Relaxed structures from a DFT study of O on C's site at the C core of the basal 90° Shockley partial in SiC (P63mc)

They can include metastable forms and reference structures, such as a clean host or a free molecule. Learned potentials proposed many of the starting structures, and made any amorphous part.

The defect in the dipole's cell (C447OSi448), relaxed in r2SCAN:
896
Lattice="19.5527 -20.1928 -1.5565 17.7566 20.1928 1.5522 0 0 12.3107" pbc="T T T"
Si 8.986 -2.361 -0.172
C 17.572 -17.966 -0.021
Si 19.362 -17.342 -0.018
C 19.451 -15.45 -0.017
Si 15.936 -14.794 -0.016
Si 21.239 -14.825 -0.018
C 15.969 -12.905 -0.014
C 21.282 -12.923 -0.017
Si 14.205 -12.274 -0.013
Si 19.511 -12.288 -0.015
Si 24.853 -12.317 -0.021
C 14.205 -10.402 -0.012
C 19.521 -10.397 -0.013
C 24.865 -10.405 -0.015
Si 12.43 -9.789 -0.013
Si 17.743 -9.765 -0.011
Si 23.085 -9.759 -0.013
Si 28.432 -9.766 -0.016
C 12.415 -7.917 -0.017
C 17.723 -7.874 -0.009
C 23.077 -7.848 -0.01
C 28.441 -7.836 -0.01
Si 8.883 -7.335 -0.027
Si 14.175 -7.282 -0.01
Si 19.492 -7.242 -0.009
Si 24.858 -7.201 -0.009
Si 30.233 -7.209 -0.018
C 8.887 -5.479 -0.049
C 14.137 -5.407 -0.005
C 19.44 -5.352 -0.006
C 24.83 -5.288 -0.003
C 30.259 -5.291 -0.023
Si 10.651 -4.88 -0.01
Si 5.403 -4.803 -0.027
Si 15.88 -4.748 -0.003
Si 21.204 -4.707 -0.008
Si 32.078 -4.691 -0.015
Si 26.618 -4.62 0.03
C 10.657 -3.053 0.007
C 5.47 -2.906 -0.028
C 15.785 -2.858 0.004
C 21.09 -2.811 -0.01
C 32.159 -2.785 -0.021
Si 14.001 -2.253 0.008
Si 3.751 -2.24 -0.017
Si 19.271 -2.198 -0.002
Si 24.642 -2.116 0.012
Si 30.371 -2.109 -0.032
C 13.81 -0.367 0.024
C 3.924 -0.339 -0.004
C 19.063 -0.312 0.001
C 35.997 -0.304 -0.014
C 26.564 -2.685 0.09
Si 12.017 0.227 0.072
Si 27.167 0.539 0.37
Si 9.443 0.182 1.317
C 8.068 -2.932 1.389
Si 25.078 0.537 1.404
C 8.974 2.082 1.431
C 20.223 -17.98 1.524
Si 22.03 -17.362 1.527
C 22.116 -15.469 1.522
C 16.803 -15.432 1.522
Si 23.918 -14.86 1.517
Si 18.58 -14.808 1.521
C 13.324 -12.881 1.526
C 18.622 -12.913 1.523
C 23.953 -12.947 1.519
Si 16.855 -12.281 1.524
Si 22.178 -12.299 1.522
C 11.548 -10.407 1.527
C 16.86 -10.398 1.526
C 22.192 -10.398 1.525
C 27.539 -10.415 1.522
Si 9.773 -9.8 1.524
Si 15.085 -9.776 1.527
Si 20.409 -9.763 1.527
Si 25.761 -9.759 1.524
C 9.766 -7.934 1.513
C 15.065 -7.894 1.528
C 20.393 -7.864 1.53
C 25.762 -7.836 1.529
Si 11.535 -7.324 1.527
Si 16.826 -7.256 1.531
Si 22.168 -7.228 1.529
Si 27.548 -7.191 1.534
C 11.519 -5.469 1.531
C 6.262 -5.428 1.511
C 16.777 -5.372 1.535
C 22.121 -5.333 1.532
C 27.556 -5.271 1.546
Si 8.032 -4.824 1.466
Si 13.251 -4.788 1.534
Si 18.53 -4.726 1.534
Si 23.893 -4.677 1.534
Si 29.383 -4.658 1.53
C 2.881 -2.862 1.531
C 13.187 -2.902 1.546
C 18.418 -2.833 1.537
C 23.778 -2.782 1.536
C 29.452 -2.76 1.53
Si 6.351 -2.344 1.494
Si 11.419 -2.312 1.541
Si 16.616 -2.217 1.546
Si 21.941 -2.175 1.534
Si 33.111 -2.174 1.522
O 6.206 -0.552 1.49
C 1.321 -0.317 1.542
C 21.696 -0.292 1.532
C 33.352 -0.281 1.495
Si 19.897 0.329 1.543
Si 35.151 0.336 1.517
Si 29.921 0.395 1.521
C 3.338 2.192 1.538
C 19.727 2.222 1.544
Si 10.758 2.747 1.524
Si 5.165 2.788 1.533
Si 21.469 2.867 1.541
Si 31.853 2.895 1.539
C 5.246 4.684 1.531
C 10.689 4.653 1.535
C 16.069 4.712 1.545
C 21.397 4.753 1.545
C 31.918 4.781 1.54
Si 7.058 5.293 1.514
Si 12.47 5.311 1.543
Si 17.839 5.356 1.544
Si 28.424 5.461 1.546
C 7.076 7.218 1.528
C 12.444 7.223 1.542
C 17.799 7.253 1.543
C 23.119 7.288 1.547
C 28.424 7.326 1.542
Si 10.654 7.847 1.539
Si 16.013 7.869 1.543
Si 21.342 7.892 1.544
Si 26.65 7.921 1.548
C 10.657 9.767 1.541
C 16.007 9.765 1.543
C 21.33 9.772 1.542
C 26.643 9.783 1.539
Si 14.229 10.4 1.543
Si 19.558 10.399 1.542
Si 24.868 10.393 1.54
C 14.25 12.308 1.544
C 19.572 12.291 1.541
C 24.867 12.264 1.535
Si 16.038 12.929 1.543
Si 21.347 12.905 1.538
C 16.093 14.824 1.544
C 21.385 14.79 1.536
Si 17.887 15.45 1.542
C 17.997 17.347 1.545
Si 16.246 17.993 1.544
Si 27.659 -2.094 1.606
C 11.228 -0.427 1.579
C 16.399 -0.331 1.563
Si 3.115 0.307 1.551
Si 14.574 0.281 1.591
C 14.385 2.176 1.557
C 30.079 2.289 1.555
C 24.909 2.389 1.551
Si 16.155 2.82 1.55
Si 26.66 2.994 1.601
C 26.663 4.85 1.572
Si 23.147 5.408 1.551
C 28.153 -0.239 1.736
C 8.65 -0.529 2.744
Si 8.885 -7.322 3.043
C 8.883 -5.457 3.019
Si 8.873 -2.299 2.96
Si 24.683 -2.12 3.044
C 24.411 -0.236 3.001
C 30.814 -0.249 3.012
Si 32.556 0.361 3.047
C 6.087 2.088 3.022
Si 7.967 2.696 2.98
C 7.956 4.627 3.031
C 17.568 -17.964 3.059
Si 19.359 -17.34 3.06
C 19.448 -15.448 3.06
Si 15.946 -14.78 3.062
Si 21.238 -14.823 3.059
C 15.975 -12.897 3.064
C 21.281 -12.923 3.06
Si 14.207 -12.276 3.066
Si 19.51 -12.288 3.062
Si 24.856 -12.318 3.056
C 14.207 -10.404 3.067
C 19.521 -10.397 3.065
C 24.867 -10.405 3.062
Si 12.433 -9.793 3.065
Si 17.742 -9.767 3.066
Si 23.085 -9.76 3.064
Si 28.432 -9.765 3.064
C 12.421 -7.927 3.062
C 17.722 -7.875 3.069
C 23.077 -7.849 3.067
C 28.441 -7.835 3.073
Si 14.176 -7.283 3.067
Si 19.49 -7.243 3.069
Si 24.859 -7.203 3.068
Si 30.233 -7.209 3.074
C 14.138 -5.408 3.07
C 19.438 -5.353 3.073
C 24.833 -5.292 3.069
C 30.261 -5.291 3.082
Si 5.419 -4.792 3.057
Si 10.638 -4.833 3.056
Si 15.878 -4.746 3.075
Si 21.201 -4.709 3.071
Si 32.085 -4.699 3.071
Si 26.621 -4.623 3.075
C 10.614 -2.969 3.069
C 5.511 -2.888 3.055
C 15.778 -2.854 3.084
C 21.084 -2.816 3.072
C 32.178 -2.803 3.074
C 26.572 -2.69 3.077
Si 3.78 -2.234 3.069
Si 13.986 -2.248 3.095
Si 19.267 -2.199 3.077
Si 30.409 -2.113 3.067
C 3.988 -0.339 3.083
C 19.05 -0.315 3.076
C 35.99 -0.302 3.068
Si 5.802 0.222 3.114
Si 0.488 0.322 3.085
Si 17.25 0.31 3.091
Si 22.555 0.361 3.05
C 11.661 2.112 3.099
C 17.073 2.205 3.086
C 22.355 2.249 3.082
C 32.705 2.255 3.072
C 27.524 2.379 3.147
Si 13.452 2.774 3.097
Si 18.826 2.844 3.081
Si 24.07 2.933 3.101
Si 34.479 2.872 3.07
Si 29.273 3.001 3.09
C 13.377 4.677 3.084
C 18.742 4.732 3.082
C 24.03 4.805 3.1
C 29.298 4.853 3.08
Si 9.761 5.27 3.07
Si 15.157 5.332 3.084
Si 20.501 5.377 3.083
Si 25.782 5.449 3.106
Si 31.067 5.438 3.079
C 9.758 7.202 3.077
C 15.122 7.238 3.082
C 20.464 7.267 3.082
C 25.769 7.316 3.09
Si 7.978 7.855 3.07
Si 13.333 7.858 3.083
Si 18.684 7.881 3.081
Si 23.994 7.911 3.085
Si 29.309 7.922 3.081
C 13.332 9.765 3.082
C 18.673 9.769 3.081
C 23.984 9.779 3.079
Si 11.552 10.415 3.081
Si 16.898 10.4 3.081
Si 22.213 10.4 3.079
C 11.567 12.34 3.084
C 16.919 12.299 3.081
C 22.221 12.284 3.076
Si 13.365 12.949 3.082
Si 18.699 12.921 3.08
Si 23.995 12.887 3.072
C 13.409 14.85 3.082
C 18.752 14.812 3.081
Si 20.535 15.434 3.078
Si 15.218 15.466 3.082
C 15.323 17.365 3.082
Si 18.898 17.98 3.086
C 13.709 -0.369 3.152
Si 11.812 0.206 3.204
Si 27.872 0.566 3.441
Si 8.427 0.203 4.347
C 8.082 -2.997 4.519
Si 29.964 0.541 4.469
C 8.804 2.086 4.533
C 20.226 -17.979 4.595
Si 22.033 -17.36 4.597
C 22.117 -15.467 4.594
C 16.801 -15.434 4.6
Si 23.92 -14.861 4.588
Si 18.579 -14.808 4.6
C 13.321 -12.888 4.605
C 18.621 -12.913 4.602
C 23.954 -12.948 4.592
Si 16.855 -12.28 4.604
Si 22.179 -12.299 4.598
C 11.549 -10.407 4.604
C 16.86 -10.398 4.606
C 22.192 -10.398 4.602
C 27.538 -10.415 4.599
Si 9.773 -9.801 4.598
Si 15.084 -9.774 4.606
Si 20.41 -9.762 4.604
Si 25.76 -9.758 4.602
C 9.766 -7.937 4.583
C 15.064 -7.891 4.607
C 20.395 -7.862 4.607
C 25.761 -7.834 4.607
Si 11.533 -7.323 4.595
Si 16.826 -7.256 4.609
Si 22.171 -7.225 4.607
Si 27.543 -7.182 4.612
C 11.515 -5.465 4.593
C 6.263 -5.441 4.59
C 16.776 -5.372 4.613
C 22.128 -5.327 4.609
C 27.534 -5.247 4.624
Si 8.035 -4.85 4.564
Si 13.253 -4.798 4.611
Si 18.529 -4.726 4.612
Si 23.904 -4.67 4.607
Si 29.337 -4.607 4.607
C 2.893 -2.859 4.609
C 13.193 -2.919 4.627
C 18.417 -2.834 4.616
C 23.811 -2.767 4.599
C 29.334 -2.632 4.602
Si 11.422 -2.371 4.642
Si 6.409 -2.283 4.608
Si 16.616 -2.217 4.623
Si 21.952 -2.173 4.604
Si 33.122 -2.175 4.604
C 1.358 -0.317 4.624
C 16.412 -0.331 4.631
C 21.696 -0.292 4.581
C 33.353 -0.282 4.601
Si 3.18 0.299 4.647
Si 14.6 0.284 4.65
Si 19.895 0.329 4.604
Si 35.149 0.338 4.61
Si 25.118 0.388 4.6
C 3.366 2.185 4.62
C 14.4 2.178 4.631
C 19.722 2.222 4.619
C 24.957 2.287 4.632
C 30.137 2.392 4.618
Si 10.686 2.68 4.613
Si 5.207 2.757 4.613
Si 16.162 2.823 4.625
Si 21.463 2.867 4.618
Si 31.887 2.938 4.613
C 10.658 4.618 4.617
C 5.261 4.666 4.602
C 16.073 4.714 4.622
C 21.394 4.754 4.621
C 26.661 4.837 4.648
C 31.938 4.81 4.615
Si 7.069 5.283 4.589
Si 12.454 5.293 4.62
Si 17.841 5.357 4.621
Si 23.14 5.421 4.627
Si 28.424 5.451 4.629
C 7.08 7.213 4.605
C 12.436 7.214 4.619
C 17.8 7.254 4.62
C 23.115 7.296 4.623
C 28.425 7.319 4.622
Si 10.653 7.85 4.616
Si 16.014 7.87 4.62
Si 21.34 7.896 4.621
Si 26.651 7.92 4.626
C 10.657 9.769 4.619
C 16.007 9.766 4.62
C 21.329 9.775 4.618
C 26.643 9.781 4.616
Si 14.229 10.403 4.62
Si 19.559 10.402 4.619
Si 24.87 10.396 4.616
C 14.25 12.311 4.621
C 19.575 12.295 4.618
C 24.869 12.269 4.609
Si 16.039 12.93 4.62
Si 21.351 12.91 4.616
C 16.093 14.825 4.62
C 21.396 14.798 4.615
Si 17.888 15.452 4.621
C 17.998 17.35 4.625
Si 16.245 17.994 4.623
Si 27.379 -2.065 4.672
C 6.613 -0.396 4.662
Si 26.667 2.976 4.674
C 26.893 -0.232 4.798
C 11.032 -0.544 4.879
C 9.49 -0.547 5.63
Si 8.986 -2.378 6.005
C 17.572 -17.965 6.131
Si 19.361 -17.34 6.133
C 19.451 -15.448 6.136
Si 15.936 -14.794 6.139
Si 21.24 -14.822 6.134
C 15.969 -12.905 6.141
C 21.283 -12.922 6.137
Si 14.205 -12.274 6.142
Si 19.511 -12.288 6.139
Si 24.853 -12.316 6.133
C 14.205 -10.402 6.143
C 19.521 -10.397 6.142
C 24.865 -10.404 6.139
Si 12.43 -9.789 6.143
Si 17.743 -9.765 6.144
Si 23.084 -9.759 6.142
Si 28.432 -9.765 6.14
C 12.414 -7.918 6.142
C 17.723 -7.873 6.147
C 23.077 -7.848 6.145
C 28.441 -7.835 6.146
Si 8.886 -7.348 6.122
Si 14.173 -7.282 6.147
Si 19.491 -7.242 6.147
Si 24.858 -7.201 6.146
Si 30.233 -7.209 6.137
C 8.894 -5.502 6.099
C 19.44 -5.352 6.15
C 30.258 -5.291 6.132
Si 10.651 -4.888 6.146
Si 5.413 -4.803 6.13
Si 21.204 -4.707 6.148
Si 32.078 -4.691 6.14
C 5.496 -2.916 6.126
C 21.09 -2.811 6.146
C 32.158 -2.785 6.133
Si 30.37 -2.108 6.123
C 24.234 -0.261 6.104
C 36.005 -0.304 6.138
C 30.635 -0.216 6.075
Si 22.491 0.352 6.13
Si 32.487 0.372 6.118
C 32.693 2.257 6.15
Si 7.961 2.72 6.103
C 7.958 4.642 6.134
Si 9.762 5.279 6.15
Si 7.978 7.857 6.147
Si 23.994 12.881 6.149
C 14.135 -5.406 6.154
C 24.83 -5.288 6.152
Si 15.878 -4.748 6.154
Si 26.618 -4.62 6.185
C 10.662 -3.06 6.167
C 15.781 -2.858 6.163
C 26.564 -2.685 6.245
Si 13.996 -2.254 6.17
Si 3.792 -2.235 6.154
Si 19.27 -2.197 6.153
Si 24.643 -2.116 6.167
C 13.794 -0.366 6.196
C 4.048 -0.343 6.208
C 19.061 -0.312 6.156
Si 0.493 0.323 6.152
Si 17.247 0.311 6.171
C 6.099 2.134 6.176
C 11.692 2.118 6.157
C 17.071 2.204 6.167
C 22.346 2.248 6.152
C 27.512 2.356 6.226
Si 13.467 2.791 6.161
Si 18.827 2.842 6.161
Si 24.065 2.937 6.154
Si 29.265 2.949 6.173
Si 34.474 2.869 6.15
C 13.384 4.687 6.16
C 18.742 4.731 6.161
C 24.027 4.807 6.158
C 29.291 4.822 6.166
Si 15.161 5.337 6.159
Si 20.501 5.376 6.161
Si 25.781 5.447 6.18
Si 31.061 5.427 6.157
C 9.759 7.207 6.154
C 15.124 7.24 6.159
C 20.464 7.266 6.16
C 25.769 7.315 6.166
Si 13.334 7.858 6.157
Si 18.684 7.881 6.159
Si 23.994 7.91 6.162
Si 29.309 7.923 6.159
C 13.333 9.764 6.158
C 18.673 9.769 6.158
C 23.985 9.778 6.155
Si 11.555 10.411 6.158
Si 16.898 10.4 6.159
Si 22.213 10.398 6.156
C 11.573 12.329 6.161
C 16.919 12.3 6.158
C 22.22 12.28 6.154
Si 13.367 12.946 6.162
Si 18.7 12.921 6.157
C 13.415 14.846 6.164
C 18.754 14.813 6.157
Si 20.54 15.436 6.157
Si 15.221 15.465 6.161
C 15.329 17.363 6.162
Si 18.91 17.981 6.164
Si 5.926 0.242 6.256
Si 11.998 0.222 6.253
Si 27.167 0.539 6.525
Si 9.426 0.202 7.412
C 8.074 -3.029 7.539
Si 8.034 -4.875 7.62
C 33.35 -0.281 7.647
Si 25.078 0.537 7.559
C 8.97 2.095 7.592
C 20.218 -17.979 7.673
Si 22.025 -17.356 7.671
C 22.114 -15.464 7.674
C 16.803 -15.432 7.677
Si 23.916 -14.855 7.67
Si 18.581 -14.808 7.675
C 13.325 -12.882 7.682
C 18.622 -12.913 7.678
C 23.953 -12.944 7.674
Si 16.855 -12.281 7.679
Si 22.178 -12.297 7.677
C 11.549 -10.409 7.683
C 16.86 -10.398 7.681
C 22.191 -10.397 7.68
C 27.539 -10.414 7.678
Si 9.773 -9.803 7.68
Si 15.085 -9.776 7.683
Si 20.409 -9.763 7.682
Si 25.76 -9.759 7.679
C 9.766 -7.939 7.67
C 15.065 -7.894 7.684
C 20.393 -7.864 7.685
C 25.762 -7.836 7.684
Si 11.532 -7.324 7.686
Si 16.826 -7.256 7.686
Si 22.168 -7.227 7.685
Si 27.548 -7.191 7.689
C 6.257 -5.451 7.668
C 11.513 -5.465 7.694
C 16.777 -5.372 7.691
C 22.121 -5.333 7.687
C 27.556 -5.271 7.701
Si 13.247 -4.786 7.692
Si 18.53 -4.726 7.69
Si 23.893 -4.677 7.689
Si 29.382 -4.658 7.686
C 2.884 -2.869 7.682
C 13.176 -2.897 7.709
C 18.419 -2.833 7.693
C 23.778 -2.782 7.691
C 29.452 -2.76 7.685
Si 6.378 -2.359 7.678
Si 11.405 -2.31 7.701
Si 16.616 -2.216 7.703
Si 21.942 -2.175 7.689
Si 33.11 -2.174 7.675
C 1.333 -0.316 7.691
C 16.401 -0.331 7.72
C 21.697 -0.292 7.687
Si 3.141 0.304 7.701
Si 14.579 0.285 7.748
Si 19.898 0.329 7.697
Si 35.148 0.337 7.666
Si 29.921 0.395 7.676
C 3.346 2.194 7.692
C 14.387 2.178 7.713
C 19.727 2.222 7.699
C 30.079 2.289 7.711
C 24.909 2.389 7.706
Si 5.178 2.792 7.689
Si 10.757 2.755 7.684
Si 16.157 2.822 7.706
Si 21.47 2.868 7.696
Si 31.853 2.895 7.694
C 5.247 4.691 7.686
C 10.69 4.659 7.693
C 16.07 4.714 7.7
C 21.397 4.753 7.7
C 26.663 4.85 7.728
C 31.918 4.781 7.695
Si 7.057 5.304 7.667
Si 12.471 5.314 7.699
Si 17.839 5.357 7.699
Si 23.147 5.408 7.706
Si 28.424 5.461 7.702
C 7.077 7.225 7.684
C 12.444 7.225 7.697
C 17.799 7.253 7.698
C 23.119 7.288 7.701
C 28.425 7.325 7.697
Si 10.655 7.851 7.695
Si 16.013 7.87 7.698
Si 21.343 7.892 7.698
Si 26.65 7.921 7.703
C 10.657 9.769 7.697
C 16.007 9.765 7.698
C 21.33 9.771 7.695
C 26.644 9.783 7.693
Si 14.229 10.401 7.698
Si 19.559 10.399 7.696
Si 24.868 10.391 7.693
C 14.251 12.308 7.7
C 19.573 12.291 7.696
C 24.866 12.26 7.687
Si 16.039 12.929 7.698
Si 21.349 12.904 7.693
C 16.094 14.824 7.699
C 21.392 14.788 7.691
Si 17.889 15.45 7.697
C 18.001 17.347 7.699
Si 16.251 17.994 7.698
Si 27.659 -2.094 7.761
C 11.178 -0.421 7.788
Si 26.66 2.994 7.756
C 6.748 -0.525 7.909
C 28.152 -0.239 7.891
C 8.277 -0.527 8.664
Si 8.811 -2.356 9.08
Si 7.944 2.715 9.136
C 17.567 -17.965 9.213
Si 19.357 -17.341 9.213
C 19.448 -15.449 9.215
Si 15.947 -14.781 9.217
Si 21.236 -14.822 9.213
C 15.976 -12.897 9.219
C 21.281 -12.922 9.216
Si 14.207 -12.276 9.222
Si 19.509 -12.288 9.218
Si 24.855 -12.318 9.212
C 14.207 -10.404 9.222
C 19.52 -10.397 9.221
C 24.867 -10.405 9.218
Si 12.432 -9.793 9.221
Si 17.742 -9.767 9.222
Si 23.085 -9.76 9.22
Si 28.432 -9.765 9.22
C 12.42 -7.926 9.219
C 17.722 -7.875 9.224
C 23.077 -7.848 9.223
C 28.441 -7.835 9.229
Si 8.884 -7.335 9.205
Si 14.176 -7.283 9.222
Si 19.491 -7.243 9.224
Si 24.859 -7.203 9.223
Si 30.233 -7.209 9.23
C 8.88 -5.476 9.184
C 14.138 -5.407 9.226
C 19.439 -5.354 9.228
C 24.833 -5.292 9.224
C 30.261 -5.291 9.237
Si 5.407 -4.816 9.214
Si 10.622 -4.829 9.214
Si 15.878 -4.746 9.231
Si 21.202 -4.709 9.226
Si 32.085 -4.699 9.226
Si 26.621 -4.623 9.23
C 5.487 -2.939 9.22
C 10.577 -2.937 9.228
C 15.778 -2.854 9.24
C 21.085 -2.816 9.227
C 32.179 -2.803 9.228
C 26.572 -2.689 9.233
Si 3.775 -2.248 9.22
Si 19.269 -2.199 9.232
Si 24.684 -2.12 9.199
Si 30.409 -2.113 9.222
C 3.956 -0.349 9.243
C 19.054 -0.314 9.23
C 35.98 -0.302 9.215
C 24.412 -0.236 9.156
C 30.814 -0.249 9.166
Si 0.473 0.323 9.223
Si 17.257 0.312 9.245
Si 22.556 0.361 9.205
Si 32.557 0.361 9.201
C 6.061 2.126 9.216
C 17.075 2.206 9.241
C 22.355 2.249 9.237
C 32.706 2.255 9.226
Si 18.828 2.845 9.236
Si 34.479 2.871 9.224
Si 29.273 3 9.246
C 7.952 4.637 9.187
C 13.379 4.681 9.24
C 18.743 4.733 9.237
C 29.298 4.853 9.236
Si 9.759 5.274 9.225
Si 15.159 5.335 9.24
Si 20.502 5.377 9.238
Si 31.068 5.438 9.234
C 9.757 7.204 9.232
C 15.123 7.239 9.238
C 20.464 7.267 9.237
C 25.77 7.316 9.246
Si 7.977 7.857 9.227
Si 13.333 7.858 9.238
Si 18.684 7.88 9.236
Si 23.994 7.909 9.24
Si 29.309 7.921 9.237
C 13.332 9.766 9.238
C 18.673 9.768 9.235
C 23.984 9.777 9.234
Si 11.552 10.416 9.237
Si 16.898 10.399 9.236
Si 22.212 10.395 9.234
C 11.567 12.34 9.239
C 16.918 12.298 9.236
C 22.217 12.275 9.232
Si 13.365 12.949 9.237
Si 18.699 12.919 9.235
Si 23.991 12.874 9.226
C 13.409 14.85 9.236
C 18.751 14.809 9.235
Si 20.537 15.429 9.231
Si 15.218 15.466 9.236
C 15.321 17.364 9.234
Si 18.905 17.979 9.237
Si 13.988 -2.247 9.251
C 13.717 -0.365 9.309
Si 5.756 0.239 9.282
C 11.668 2.12 9.256
C 27.524 2.379 9.302
Si 13.458 2.782 9.254
Si 24.07 2.933 9.256
C 24.03 4.805 9.256
Si 25.782 5.449 9.261
Si 11.838 0.219 9.371
Si 27.872 0.565 9.597
Si 8.336 0.212 10.486
Si 29.965 0.541 10.624
Si 23.915 -14.855 10.749
C 9.765 -7.935 10.746
Si 11.531 -7.319 10.75
C 11.511 -5.456 10.745
Si 8.023 -4.858 10.718
C 8.054 -2.998 10.67
C 21.697 -0.292 10.736
C 8.789 2.075 10.671
Si 7.063 5.283 10.748
C 20.219 -17.98 10.751
Si 22.023 -17.358 10.751
C 22.113 -15.466 10.751
C 16.801 -15.435 10.756
Si 18.58 -14.809 10.756
C 13.321 -12.888 10.76
C 18.622 -12.914 10.757
C 23.952 -12.945 10.751
Si 16.855 -12.281 10.759
Si 22.177 -12.298 10.755
C 11.549 -10.407 10.759
C 16.86 -10.398 10.761
C 22.191 -10.398 10.758
C 27.538 -10.416 10.755
Si 9.773 -9.801 10.757
Si 15.085 -9.774 10.761
Si 20.41 -9.762 10.76
Si 25.76 -9.759 10.758
C 15.065 -7.892 10.762
C 20.395 -7.862 10.763
C 25.761 -7.834 10.762
Si 16.826 -7.256 10.763
Si 22.171 -7.225 10.762
Si 27.543 -7.182 10.768
C 6.255 -5.452 10.751
C 16.777 -5.372 10.767
C 22.128 -5.327 10.764
C 27.534 -5.247 10.78
Si 13.252 -4.796 10.765
Si 18.53 -4.727 10.767
Si 23.905 -4.67 10.762
Si 29.337 -4.607 10.762
C 2.872 -2.868 10.756
C 13.187 -2.917 10.777
C 18.419 -2.834 10.771
C 23.812 -2.767 10.754
C 29.335 -2.632 10.758
Si 11.419 -2.36 10.797
Si 6.369 -2.307 10.752
Si 16.621 -2.216 10.777
Si 21.953 -2.173 10.759
Si 33.121 -2.175 10.759
Si 27.379 -2.065 10.828
C 1.31 -0.318 10.764
C 16.422 -0.331 10.782
C 33.352 -0.283 10.756
Si 3.101 0.306 10.764
Si 14.616 0.287 10.802
Si 19.896 0.329 10.76
Si 35.147 0.337 10.763
Si 25.118 0.388 10.755
C 3.343 2.191 10.768
C 14.406 2.181 10.785
C 19.722 2.222 10.774
C 24.957 2.287 10.788
C 30.138 2.391 10.774
Si 10.689 2.679 10.767
Si 5.181 2.779 10.764
Si 16.166 2.826 10.78
Si 21.463 2.868 10.774
Si 31.887 2.937 10.768
Si 26.667 2.975 10.83
C 10.653 4.615 10.771
C 5.25 4.678 10.768
C 16.075 4.716 10.777
C 21.394 4.754 10.777
C 26.661 4.837 10.803
C 31.938 4.809 10.771
Si 12.453 5.292 10.776
Si 17.842 5.358 10.776
Si 23.141 5.421 10.782
Si 28.424 5.45 10.785
C 7.079 7.213 10.762
C 12.435 7.213 10.775
C 17.801 7.254 10.776
C 23.115 7.296 10.779
C 28.425 7.318 10.778
Si 10.651 7.849 10.772
Si 16.015 7.87 10.776
Si 21.34 7.894 10.776
Si 26.651 7.92 10.782
C 10.657 9.768 10.775
C 16.007 9.766 10.775
C 21.328 9.772 10.774
C 26.644 9.78 10.773
Si 14.229 10.403 10.775
Si 19.557 10.398 10.774
Si 24.869 10.391 10.772
C 14.25 12.31 10.776
C 19.57 12.289 10.774
C 24.867 12.262 10.767
Si 16.038 12.929 10.775
Si 21.345 12.9 10.771
C 16.091 14.824 10.775
C 21.386 14.781 10.769
Si 17.885 15.45 10.772
C 17.992 17.347 10.772
Si 16.242 17.994 10.773
C 6.564 -0.413 10.851
C 11.029 -0.531 11.006
C 26.893 -0.232 10.954
C 9.483 -0.552 11.702
C 30.637 -0.216 12.231
C 24.234 -0.261 12.259
Si 5.7 0.249 12.298
Si 0.478 0.323 12.308
Si 17.248 0.311 12.327
Si 22.491 0.352 12.286
Si 32.489 0.371 12.275
C 6.062 2.1 12.335
C 11.698 2.12 12.305
C 17.072 2.204 12.323
C 22.346 2.248 12.308
C 32.694 2.256 12.306
Si 7.954 2.691 12.261
Si 13.47 2.793 12.315
Si 18.827 2.842 12.317
Si 24.064 2.937 12.31
Si 29.265 2.949 12.328
Si 34.475 2.868 12.307
C 7.949 4.622 12.287
C 13.385 4.687 12.315
C 18.743 4.731 12.316
C 24.027 4.806 12.314
C 29.291 4.822 12.322
Si 9.757 5.27 12.306
Si 15.162 5.338 12.314
Si 20.502 5.376 12.316
Si 25.781 5.447 12.335
Si 31.061 5.427 12.312
C 9.756 7.201 12.31
C 15.125 7.24 12.314
C 20.464 7.266 12.316
C 25.769 7.314 12.322
Si 7.977 7.855 12.304
Si 13.334 7.857 12.313
Si 18.684 7.88 12.315
Si 23.994 7.909 12.318
Si 29.309 7.923 12.314
C 13.333 9.763 12.313
C 18.672 9.768 12.314
C 23.984 9.777 12.313
Si 11.554 10.41 12.314
Si 16.898 10.399 12.314
Si 22.212 10.395 12.312
C 11.573 12.329 12.317
C 16.917 12.298 12.314
C 22.217 12.276 12.31
Si 13.367 12.946 12.317
Si 18.697 12.919 12.312
Si 23.991 12.874 12.307
C 13.415 14.846 12.319
C 18.747 14.809 12.312
Si 20.531 15.428 12.307
Si 15.221 15.465 12.316
C 15.329 17.363 12.316
Si 18.892 17.978 12.312
C 27.512 2.356 12.381
